Relaxed structures from a DFT study of the gas-phase silylation MoOCl4 + SiH2Cl2 → MoO(SiHCl2)Cl3 + HCl

They can include metastable forms and fragments. Learned potentials proposed many of the starting structures.

A free molecule (5 Cl, 1 H, 1 Mo, 1 O and 1 Si atoms, singlet), relaxed in ωB97X-D3(BJ):
9
pbc="F F F"
Mo 0.526 0.913 0.709
Cl 0.708 1.123 2.957
Cl 1.884 -0.937 0.731
Cl -1.626 1.519 0.514
Cl -1.611 -0.065 -2.368
Si -0.391 -0.828 -0.92
H 0.628 -1.595 -1.647
Cl -1.462 -2.049 0.314
O 1.344 1.919 -0.29
